Relaxed structures: RbSbTe2

In RbSbTe2, one Te atom in 14 was replaced by As, Se or Br. All runs used one cell of 28 atoms, in which the atoms and the lattice relaxed.

As substituting for Te in RbSbTe2 (R-3m), 1 in 14, relaxed in r2SCAN (VASP):
{"group": "R3", "cell": {"a": 11.796, "c": 25.903}, "sites": [["As", "3a", 0, 0, 0.772], ["Rb", "3a", 0, 0, 0.0011], ["Rb", "9b", 0.0515, 0.2332, 0.6681], ["Rb", "9b", 0.1432, 0.7142, 0], ["Sb", "3a", 0, 0, 0.5048], ["Sb", "9b", 0.0504, 0.242, 0.167], ["Sb", "9b", 0.1589, 0.712, 0.4951], ["Te", "3a", 0, 0, 0.2335], ["Te", "9b", 0.0476, 0.237, 0.8996], ["Te", "9b", 0.0493, 0.2446, 0.4328], ["Te", "9b", 0.1409, 0.7151, 0.7669], ["Te", "9b", 0.1493, 0.7189, 0.2334]]}

As substituting for Te in RbSbTe2 (R-3m), 1 in 14, relaxed in PBEsol (VASP):
{"group": "R3", "cell": {"a": 11.62, "c": 25.651}, "sites": [["As", "3a", 0, 0, 0.7705], ["Rb", "3a", 0, 0, 0.0005], ["Rb", "9b", 0.0474, 0.2315, 0.6682], ["Rb", "9b", 0.1428, 0.7148, 0.0001], ["Sb", "3a", 0, 0, 0.5031], ["Sb", "9b", 0.0517, 0.2418, 0.1673], ["Sb", "9b", 0.1567, 0.7108, 0.4953], ["Te", "3a", 0, 0, 0.2338], ["Te", "9b", 0.0472, 0.2376, 0.8999], ["Te", "9b", 0.0485, 0.2406, 0.433], ["Te", "9b", 0.143, 0.7166, 0.7666], ["Te", "9b", 0.1433, 0.7142, 0.2336]]}

Se substituting for Te in RbSbTe2 (R-3m), 1 in 14, relaxed in r2SCAN (VASP):
{"group": "R3", "cell": {"a": 11.879, "c": 25.603}, "sites": [["Rb", "3a", 0, 0, 0.9995], ["Rb", "9b", 0.0433, 0.2269, 0.6695], ["Rb", "9b", 0.1435, 0.7158, 0.9996], ["Sb", "3a", 0, 0, 0.4999], ["Sb", "9b", 0.0492, 0.2382, 0.1658], ["Sb", "9b", 0.1487, 0.7132, 0.4991], ["Se", "3a", 0, 0, 0.7716], ["Te", "3a", 0, 0, 0.2327], ["Te", "9b", 0.0457, 0.2389, 0.8999], ["Te", "9b", 0.048, 0.2389, 0.433], ["Te", "9b", 0.138, 0.7088, 0.2321], ["Te", "9b", 0.1444, 0.7163, 0.7663]]}

Se substituting for Te in RbSbTe2 (R-3m), 1 in 14, relaxed in PBEsol (VASP):
{"group": "R3", "cell": {"a": 11.723, "c": 25.34}, "sites": [["Rb", "3a", 0, 0, 0.0006], ["Rb", "9b", 0.0493, 0.8104, 0.6669], ["Rb", "9b", 0.149, 0.4392, 0.9972], ["Sb", "3a", 0, 0, 0.5], ["Sb", "9b", 0.0457, 0.8149, 0.1679], ["Sb", "9b", 0.1442, 0.428, 0.5006], ["Se", "3a", 0, 0, 0.2289], ["Te", "3a", 0, 0, 0.7669], ["Te", "9b", 0.042, 0.8042, 0.4342], ["Te", "9b", 0.0497, 0.8111, 0.9007], ["Te", "9b", 0.1399, 0.4275, 0.7664], ["Te", "9b", 0.1429, 0.428, 0.2338]]}

Br substituting for Te in RbSbTe2 (R-3m), 1 in 14, relaxed in r2SCAN (VASP):
{"group": "R3", "cell": {"a": 12.155, "c": 25.243}, "sites": [["Br", "3a", 0, 0, 0.2482], ["Rb", "3a", 0, 0, 0.0016], ["Rb", "9b", 0.0507, 0.811, 0.6664], ["Rb", "9b", 0.1414, 0.4328, 0.9973], ["Sb", "3a", 0, 0, 0.5054], ["Sb", "9b", 0.0485, 0.7956, 0.1628], ["Sb", "9b", 0.1404, 0.4354, 0.5002], ["Te", "3a", 0, 0, 0.7679], ["Te", "9b", 0.0395, 0.8005, 0.4337], ["Te", "9b", 0.0475, 0.813, 0.8988], ["Te", "9b", 0.1413, 0.4266, 0.7679], ["Te", "9b", 0.1475, 0.4332, 0.2317]]}

Br substituting for Te in RbSbTe2 (R-3m), 1 in 14, relaxed in PBEsol (VASP):
{"group": "R3", "cell": {"a": 11.952, "c": 24.973}, "sites": [["Br", "3a", 0, 0, 0.2418], ["Rb", "3a", 0, 0, 0.0009], ["Rb", "9b", 0.0498, 0.8112, 0.667], ["Rb", "9b", 0.1446, 0.4335, 0.9969], ["Sb", "3a", 0, 0, 0.5037], ["Sb", "9b", 0.0488, 0.8004, 0.1639], ["Sb", "9b", 0.1416, 0.4321, 0.5006], ["Te", "3a", 0, 0, 0.7677], ["Te", "9b", 0.0412, 0.8039, 0.4344], ["Te", "9b", 0.0454, 0.8104, 0.8992], ["Te", "9b", 0.1402, 0.4285, 0.7673], ["Te", "9b", 0.1442, 0.4305, 0.2326]]}
